Relaxed structures from a DFT study of Si substituting for Al at the Σ9 (221)[1-10] symmetric tilt grain boundary in CsCl-type RuAl

They can include metastable forms and reference structures, such as a clean host or a free molecule. Learned potentials proposed many of the starting structures, and made any amorphous part.

A slab (Al71Ru72Si, net moment 7.9 μB), relaxed in r2SCAN with the first 21 atoms held:
144
Lattice="6.328 6.328 0 -6.328 6.328 0 0 0 36.23" pbc="T T F"
Al -2.109 6.254 15.664
Al 2.109 6.254 15.664
Al 0 12.582 15.664
Ru -4.219 7.867 16.067
Ru 0 7.867 16.067
Ru 4.219 7.867 16.067
Ru -2.109 4.2 17.331
Ru 2.109 4.2 17.331
Al -4.219 5.71 17.33
Al 0 5.71 17.33
Al 4.219 5.71 17.33
Ru 0 10.528 17.331
Al 0 2.807 17.37
Al -2.109 9.135 17.37
Al 2.109 9.135 17.37
Ru -4.219 7.859 18.601
Ru 0 7.859 18.601
Ru 4.219 7.859 18.601
Al -2.109 6.256 18.995
Al 2.109 6.256 18.995
Al 0 12.584 18.995
Ru -4.22 4.882 6.531
Ru 0.027 4.971 6.481
Ru 4.189 4.97 6.481
Al -0.026 0.075 6.822
Al -2.086 6.403 6.822
Al 2.108 6.433 6.777
Ru -4.22 7.683 7.246
Ru 0.052 7.747 7.286
Ru 4.164 7.747 7.286
Al -0.012 2.729 7.764
Si 2.108 9.025 7.849
Al -2.1 9.057 7.764
Ru 2.108 4.204 8.028
Ru -2.174 4.162 8.054
Ru 0.061 10.49 8.053
Al -0.011 5.646 8.822
Al 4.228 5.646 8.822
Al -4.22 5.688 8.848
Ru -0.007 0.689 9.274
Ru -2.104 7.017 9.274
Ru 2.108 7.033 9.258
Al 2.108 2.111 9.729
Al -2.099 2.098 9.772
Al -0.012 8.426 9.772
Ru -0.001 3.496 10.198
Ru -2.11 9.824 10.198
Ru 2.108 9.818 10.168
Al -2.112 4.876 10.673
Al 2.109 4.873 10.667
Al 0.002 11.204 10.673
Ru -4.219 6.318 11.232
Ru 0.004 6.312 11.225
Ru 4.215 6.312 11.225
Al -0.003 1.435 11.774
Al -2.108 7.763 11.774
Al 2.109 7.762 11.767
Ru -2.115 2.814 12.234
Ru 2.109 2.81 12.23
Ru 0.005 9.141 12.234
Al -0.002 4.178 12.685
Al -2.109 10.506 12.685
Al 2.108 10.511 12.687
Ru -2.11 5.632 13.168
Ru 2.108 5.63 13.166
Ru -0.001 11.96 13.168
Al 0 7.008 13.647
Al 4.217 7.008 13.647
Al -4.219 7.01 13.65
Ru 0 2.11 14.401
Ru -2.108 8.438 14.401
Ru 2.11 8.437 14.399
Al -2.109 3.614 14.676
Al 2.11 3.612 14.672
Al 0.001 9.942 14.676
Ru -4.218 4.897 15.142
Ru 0 4.896 15.14
Ru 4.218 4.896 15.141
Ru -4.219 4.89 19.518
Ru 0 4.89 19.518
Ru 4.219 4.89 19.518
Al -2.109 3.607 19.982
Al 2.109 3.607 19.982
Al 0 9.935 19.982
Ru 0 2.097 20.279
Ru -2.11 8.425 20.278
Ru 2.109 8.425 20.279
Al -4.219 6.988 21.029
Al 0 6.988 21.029
Al 4.218 6.988 21.029
Ru -2.11 5.624 21.489
Ru 2.109 5.623 21.489
Ru -0.001 11.951 21.489
Al 0 4.188 21.975
Al -2.11 10.516 21.975
Al 2.109 10.516 21.975
Ru -2.109 2.798 22.42
Ru 2.109 2.797 22.42
Ru 0 9.126 22.42
Al 0 1.427 22.899
Al -2.109 7.755 22.899
Al 2.109 7.755 22.899
Ru -4.219 6.321 23.477
Ru -0.001 6.321 23.477
Ru 4.218 6.321 23.477
Al -2.109 4.882 23.955
Al 2.109 4.882 23.955
Al 0 11.21 23.955
Ru 0 3.507 24.443
Ru -2.109 9.834 24.443
Ru 2.11 9.834 24.443
Al -2.109 2.122 24.914
Al 2.11 2.122 24.914
Al 0 8.45 24.914
Ru 0.001 0.68 25.411
Ru -2.109 7.008 25.411
Ru 2.11 7.008 25.411
Al -4.218 5.586 25.973
Al 0 5.586 25.973
Al 4.219 5.586 25.973
Ru -2.109 4.216 26.447
Ru 2.109 4.216 26.447
Ru 0 10.544 26.447
Al 0 2.787 26.903
Al -2.109 9.115 26.903
Al 2.109 9.115 26.903
Ru -4.219 7.711 27.359
Ru 0 7.711 27.359
Ru 4.219 7.711 27.359
Al 0 0 27.901
Al -2.11 6.328 27.901
Al 2.109 6.328 27.901
Ru -4.219 4.894 28.494
Ru 0 4.895 28.494
Ru 4.218 4.894 28.494
Al -2.109 3.473 28.87
Al 2.109 3.473 28.87
Al 0 9.801 28.87
Ru 0 2.109 29.372
Ru -2.109 8.437 29.372
Ru 2.11 8.437 29.372
Al -4.219 7.091 29.735
Al 0 7.091 29.735
Al 4.218 7.091 29.735

A slab (Al71Ru72Si, net moment 7.9 μB), relaxed in r2SCAN with the first 21 atoms held:
144
Lattice="6.328 6.328 0 -6.328 6.328 0 0 0 36.23" pbc="T T F"
Al -2.109 6.254 15.664
Al 2.109 6.254 15.664
Al 0 12.582 15.664
Ru -4.219 7.867 16.067
Ru 0 7.867 16.067
Ru 4.219 7.867 16.067
Ru -2.109 4.2 17.331
Ru 2.109 4.2 17.331
Al -4.219 5.71 17.33
Al 0 5.71 17.33
Al 4.219 5.71 17.33
Ru 0 10.528 17.331
Al 0 2.807 17.37
Al -2.109 9.135 17.37
Al 2.109 9.135 17.37
Ru -4.219 7.859 18.601
Ru 0 7.859 18.601
Ru 4.219 7.859 18.601
Al -2.109 6.256 18.995
Al 2.109 6.256 18.995
Al 0 12.584 18.995
Ru 0.015 4.947 6.495
Ru 4.201 4.947 6.495
Ru -4.22 5.021 6.626
Al -0.055 0.11 6.778
Al -2.058 6.438 6.778
Al 2.108 6.42 6.807
Ru -4.221 7.639 7.311
Ru 0.005 7.71 7.269
Ru 4.21 7.71 7.269
Al -0.007 2.714 7.781
Al -2.106 9.041 7.78
Al 2.108 9.028 7.765
Ru 2.107 4.19 8.037
Ru -2.132 4.221 8.055
Ru 0.02 10.548 8.054
Al -0.004 5.653 8.836
Al 4.22 5.652 8.836
Si -4.22 5.675 8.896
Ru 0.033 0.655 9.27
Ru -2.144 6.983 9.27
Ru 2.109 7.016 9.284
Al -2.111 2.11 9.742
Al 0 8.438 9.742
Al 2.108 2.134 9.759
Ru 0 3.488 10.205
Ru -2.111 9.816 10.205
Ru 2.108 9.871 10.167
Al -2.089 4.87 10.693
Al 2.109 4.875 10.675
Al -0.022 11.198 10.693
Ru -4.219 6.308 11.196
Ru 0.001 6.322 11.225
Ru 4.218 6.322 11.225
Al -0.001 1.43 11.77
Al -2.109 7.758 11.77
Al 2.109 7.769 11.77
Ru -2.114 2.811 12.23
Ru 2.109 2.806 12.238
Ru 0.003 9.139 12.23
Al -0.001 4.181 12.685
Al -2.11 10.509 12.686
Al 2.108 10.511 12.678
Ru -2.114 5.632 13.17
Ru 2.108 5.633 13.167
Ru 0.003 11.96 13.171
Al -4.219 7.006 13.647
Al -0.002 7.008 13.648
Al 4.219 7.008 13.648
Ru 0.002 2.109 14.401
Ru -2.11 8.437 14.401
Ru 2.11 8.438 14.399
Al -2.108 3.612 14.673
Al 2.11 3.615 14.675
Al 0 9.94 14.673
Ru -4.218 4.894 15.141
Ru 0 4.897 15.141
Ru 4.219 4.897 15.141
Ru -4.218 4.89 19.518
Ru 0 4.89 19.518
Ru 4.219 4.89 19.518
Al -2.109 3.608 19.982
Al 2.11 3.607 19.982
Al 0 9.935 19.982
Ru 0 2.097 20.279
Ru -2.109 8.425 20.278
Ru 2.109 8.425 20.278
Al -4.219 6.988 21.029
Al 0 6.988 21.029
Al 4.219 6.988 21.029
Ru -2.109 5.624 21.489
Ru 2.109 5.624 21.489
Ru 0 11.952 21.489
Al 0 4.188 21.975
Al -2.109 10.516 21.975
Al 2.109 10.516 21.975
Ru -2.109 2.798 22.42
Ru 2.11 2.798 22.42
Ru 0 9.126 22.42
Al 0 1.427 22.899
Al -2.109 7.755 22.899
Al 2.11 7.755 22.899
Ru -4.218 6.321 23.477
Ru 0 6.321 23.477
Ru 4.219 6.321 23.477
Al -2.109 4.882 23.954
Al 2.11 4.882 23.954
Al 0.001 11.21 23.954
Ru 0.001 3.507 24.443
Ru -2.108 9.834 24.443
Ru 2.11 9.834 24.443
Al -2.108 2.122 24.914
Al 2.11 2.122 24.914
Al 0.001 8.45 24.914
Ru 0.002 0.68 25.41
Ru -2.108 7.008 25.41
Ru 2.111 7.008 25.41
Al -4.217 5.586 25.972
Al 0.001 5.586 25.973
Al 4.22 5.585 25.973
Ru -2.108 4.216 26.447
Ru 2.11 4.216 26.447
Ru 0.001 10.544 26.447
Al 0.001 2.787 26.903
Al -2.108 9.115 26.903
Al 2.11 9.115 26.903
Ru -4.218 7.711 27.359
Ru 0.001 7.711 27.359
Ru 4.22 7.711 27.359
Al 0.001 0 27.901
Al -2.109 6.328 27.901
Al 2.11 6.328 27.901
Ru -4.218 4.894 28.494
Ru 0.001 4.895 28.494
Ru 4.219 4.894 28.494
Al -2.108 3.473 28.87
Al 2.11 3.473 28.87
Al 0.001 9.801 28.87
Ru 0.001 2.109 29.372
Ru -2.108 8.437 29.372
Ru 2.111 8.437 29.372
Al -4.218 7.09 29.734
Al 0.001 7.091 29.734
Al 4.219 7.091 29.734

A slab (Al71Ru72Si, net moment 8.3 μB), relaxed in r2SCAN with the first 21 atoms held:
144
Lattice="6.328 6.328 0 -6.328 6.328 0 0 0 36.23" pbc="T T F"
Al -2.109 6.254 15.664
Al 2.109 6.254 15.664
Al 0 12.582 15.664
Ru -4.219 7.867 16.067
Ru 0 7.867 16.067
Ru 4.219 7.867 16.067
Ru -2.109 4.2 17.331
Ru 2.109 4.2 17.331
Al -4.219 5.71 17.33
Al 0 5.71 17.33
Al 4.219 5.71 17.33
Ru 0 10.528 17.331
Al 0 2.807 17.37
Al -2.109 9.135 17.37
Al 2.109 9.135 17.37
Ru -4.219 7.859 18.601
Ru 0 7.859 18.601
Ru 4.219 7.859 18.601
Al -2.109 6.256 18.995
Al 2.109 6.256 18.995
Al 0 12.584 18.995
Ru -4.219 4.966 6.489
Ru -0.002 4.966 6.488
Ru 4.218 4.967 6.489
Al 0 0.102 6.808
Al -2.11 6.43 6.808
Al 2.108 6.43 6.808
Ru -4.219 7.698 7.258
Ru -0.001 7.698 7.258
Ru 4.218 7.698 7.258
Al -0.001 2.72 7.772
Al -2.11 9.047 7.773
Al 2.108 9.048 7.772
Ru -2.11 4.198 8.024
Ru 2.108 4.198 8.024
Ru -0.001 10.526 8.024
Al -4.22 5.65 8.838
Al 0 5.65 8.837
Al 4.218 5.65 8.838
Ru 0 0.684 9.279
Ru -2.11 7.011 9.279
Ru 2.109 7.011 9.279
Al -2.11 2.109 9.739
Al 2.109 2.109 9.739
Al -0.001 8.437 9.739
Ru 0 3.494 10.201
Ru -2.11 9.822 10.201
Ru 2.109 9.822 10.201
Al -2.109 4.873 10.67
Al 2.109 4.873 10.67
Al 0 11.201 10.67
Ru -4.218 6.319 11.228
Ru 0 6.319 11.228
Ru 4.219 6.319 11.229
Al 0 1.435 11.774
Al -2.109 7.763 11.774
Al 2.109 7.763 11.774
Ru -2.11 2.812 12.232
Ru 2.109 2.812 12.232
Ru 0 9.14 12.232
Al -0.001 4.18 12.684
Al -2.11 10.508 12.684
Al 2.109 10.508 12.684
Ru -2.11 5.631 13.167
Ru 2.108 5.631 13.167
Ru -0.001 11.959 13.167
Al -4.219 7.009 13.649
Al 0 7.009 13.649
Al 4.218 7.009 13.649
Ru 0.001 2.11 14.4
Ru -2.109 8.438 14.4
Ru 2.11 8.438 14.4
Al -2.109 3.613 14.673
Al 2.11 3.612 14.674
Al 0.001 9.94 14.674
Ru -4.218 4.896 15.141
Ru 0 4.896 15.14
Ru 4.219 4.896 15.141
Ru -4.219 4.889 19.518
Ru 0 4.89 19.517
Ru 4.218 4.89 19.517
Al -2.109 3.608 19.98
Al 2.109 3.607 19.983
Al 0 9.936 19.98
Ru -0.001 2.097 20.279
Ru -2.109 8.425 20.279
Ru 2.109 8.425 20.279
Al -4.219 6.989 21.026
Al 0 6.988 21.028
Al 4.217 6.988 21.029
Ru -2.11 5.623 21.49
Ru 2.108 5.623 21.488
Ru -0.001 11.951 21.49
Al -0.001 4.184 21.974
Al -2.11 10.512 21.974
Al 2.108 10.515 21.98
Ru -2.114 2.8 22.418
Ru 2.109 2.797 22.422
Ru 0.004 9.127 22.418
Al -0.002 1.426 22.902
Al -2.109 7.754 22.902
Al 2.108 7.751 22.906
Ru -4.22 6.318 23.467
Ru 0.001 6.314 23.473
Ru 4.215 6.314 23.473
Al -2.114 4.881 23.959
Al 2.108 4.889 23.956
Al 0.003 11.209 23.958
Ru -0.002 3.51 24.447
Ru -2.109 9.838 24.447
Ru 2.108 9.816 24.48
Al -2.088 2.112 24.886
Al 2.109 2.115 24.912
Al -0.022 8.439 24.886
Ru -0.007 0.678 25.417
Ru -2.103 7.006 25.417
Ru 2.109 7.04 25.433
Al -4.219 5.619 25.941
Al -0.007 5.588 25.971
Al 4.224 5.588 25.971
Ru 2.108 4.212 26.437
Ru -2.158 4.191 26.454
Ru 0.046 10.518 26.454
Si 2.108 9.095 26.847
Al -0.007 2.791 26.908
Al -2.105 9.119 26.908
Ru 0.041 7.743 27.342
Ru 4.175 7.744 27.342
Ru -4.22 7.709 27.36
Al -2.1 6.328 27.894
Al 2.108 6.297 27.902
Al 6.316 6.329 27.894
Ru -4.221 4.85 28.428
Ru 0.007 4.917 28.479
Ru 4.209 4.917 28.479
Al -2.051 3.502 28.902
Al 2.109 3.472 28.874
Al -0.06 9.829 28.902
Ru 2.109 8.512 29.243
Ru 0.003 2.091 29.371
Ru -2.114 8.418 29.371
Al -4.22 7.032 29.714
Al 0.025 7.115 29.719
Al 4.191 7.115 29.719

A slab (Al71Ru72Si, net moment 8.3 μB), relaxed in r2SCAN with the first 21 atoms held:
144
Lattice="6.328 6.328 0 -6.328 6.328 0 0 0 36.23" pbc="T T F"
Al -2.109 6.254 15.664
Al 2.109 6.254 15.664
Al 0 12.582 15.664
Ru -4.219 7.867 16.067
Ru 0 7.867 16.067
Ru 4.219 7.867 16.067
Ru -2.109 4.2 17.331
Ru 2.109 4.2 17.331
Al -4.219 5.71 17.33
Al 0 5.71 17.33
Al 4.219 5.71 17.33
Ru 0 10.528 17.331
Al 0 2.807 17.37
Al -2.109 9.135 17.37
Al 2.109 9.135 17.37
Ru -4.219 7.859 18.601
Ru 0 7.859 18.601
Ru 4.219 7.859 18.601
Al -2.109 6.256 18.995
Al 2.109 6.256 18.995
Al 0 12.584 18.995
Ru -4.218 4.967 6.489
Ru 0 4.965 6.488
Ru 4.218 4.966 6.489
Al 0 0.102 6.807
Al -2.107 6.43 6.808
Al 2.109 6.43 6.809
Ru -4.218 7.696 7.259
Ru 0 7.699 7.259
Ru 4.218 7.698 7.259
Al 0 2.719 7.772
Al -2.11 9.048 7.773
Al 2.11 9.048 7.773
Ru -2.109 4.198 8.025
Ru 2.109 4.198 8.025
Ru -0.001 10.526 8.024
Al -4.218 5.649 8.838
Al 0 5.649 8.837
Al 4.219 5.649 8.838
Ru 0 0.683 9.279
Ru -2.109 7.011 9.279
Ru 2.11 7.011 9.279
Al -2.109 2.109 9.739
Al 2.11 2.109 9.739
Al 0 8.437 9.74
Ru 0 3.494 10.201
Ru -2.109 9.822 10.201
Ru 2.11 9.821 10.201
Al -2.109 4.873 10.67
Al 2.11 4.873 10.67
Al 0.001 11.201 10.67
Ru -4.217 6.319 11.229
Ru 0.001 6.318 11.228
Ru 4.22 6.319 11.229
Al 0.001 1.435 11.774
Al -2.109 7.763 11.774
Al 2.11 7.763 11.775
Ru -2.109 2.812 12.232
Ru 2.11 2.812 12.232
Ru 0 9.14 12.232
Al 0 4.18 12.684
Al -2.109 10.508 12.684
Al 2.109 10.508 12.684
Ru -2.11 5.631 13.167
Ru 2.109 5.631 13.167
Ru 0 11.959 13.167
Al -4.218 7.009 13.649
Al 0 7.009 13.649
Al 4.219 7.009 13.649
Ru 0.001 2.11 14.4
Ru -2.108 8.438 14.4
Ru 2.11 8.438 14.401
Al -2.108 3.613 14.674
Al 2.11 3.612 14.674
Al 0.001 9.941 14.674
Ru -4.218 4.896 15.141
Ru 0 4.896 15.14
Ru 4.219 4.896 15.141
Ru -4.219 4.89 19.518
Ru -0.001 4.889 19.518
Ru 4.218 4.891 19.518
Al -2.111 3.608 19.984
Al 2.109 3.608 19.984
Al -0.001 9.935 19.98
Ru -0.001 2.098 20.276
Ru -2.112 8.425 20.279
Ru 2.109 8.425 20.279
Al -4.219 6.989 21.031
Al -0.002 6.986 21.027
Al 4.215 6.989 21.032
Ru -2.111 5.624 21.491
Ru 2.107 5.624 21.491
Ru -0.002 11.953 21.483
Al -0.002 4.186 21.976
Al -2.111 10.516 21.973
Al 2.107 10.516 21.973
Ru -2.112 2.799 22.422
Ru 2.108 2.799 22.422
Ru -0.002 9.122 22.416
Al -0.002 1.426 22.895
Al -2.112 7.754 22.905
Al 2.107 7.755 22.905
Ru -4.219 6.322 23.479
Ru -0.003 6.319 23.475
Ru 4.214 6.322 23.479
Al -0.002 11.212 23.934
Al -2.111 4.88 23.961
Al 2.106 4.88 23.96
Ru -0.003 3.502 24.444
Ru -2.108 9.839 24.44
Ru 2.103 9.839 24.44
Al -2.117 2.123 24.919
Al 2.112 2.123 24.919
Al -0.003 8.446 24.907
Ru -0.002 0.677 25.401
Ru -2.109 7.001 25.421
Ru 2.103 7.001 25.421
Al -4.224 5.592 25.981
Al -0.003 5.569 25.966
Al 4.218 5.593 25.98
Ru -0.003 10.544 26.441
Ru -2.128 4.218 26.464
Ru 2.122 4.218 26.464
Al -0.003 2.779 26.895
Al -2.113 9.114 26.88
Al 2.106 9.114 26.88
Ru -4.203 7.72 27.374
Ru -0.004 7.71 27.36
Ru 4.196 7.72 27.373
Al -0.003 0.057 27.868
Al -2.119 6.314 27.933
Al 2.112 6.314 27.933
Ru -4.335 4.884 28.51
Ru -0.004 4.858 28.474
Ru 4.327 4.885 28.509
Si -0.003 9.741 28.73
Al -2.16 3.493 28.889
Al 2.153 3.493 28.888
Ru -0.003 2.124 29.367
Ru -2.028 8.479 29.352
Ru 2.021 8.478 29.352
Al -0.005 6.998 29.733
Al -4.175 7.118 29.74
Al 4.169 7.118 29.74
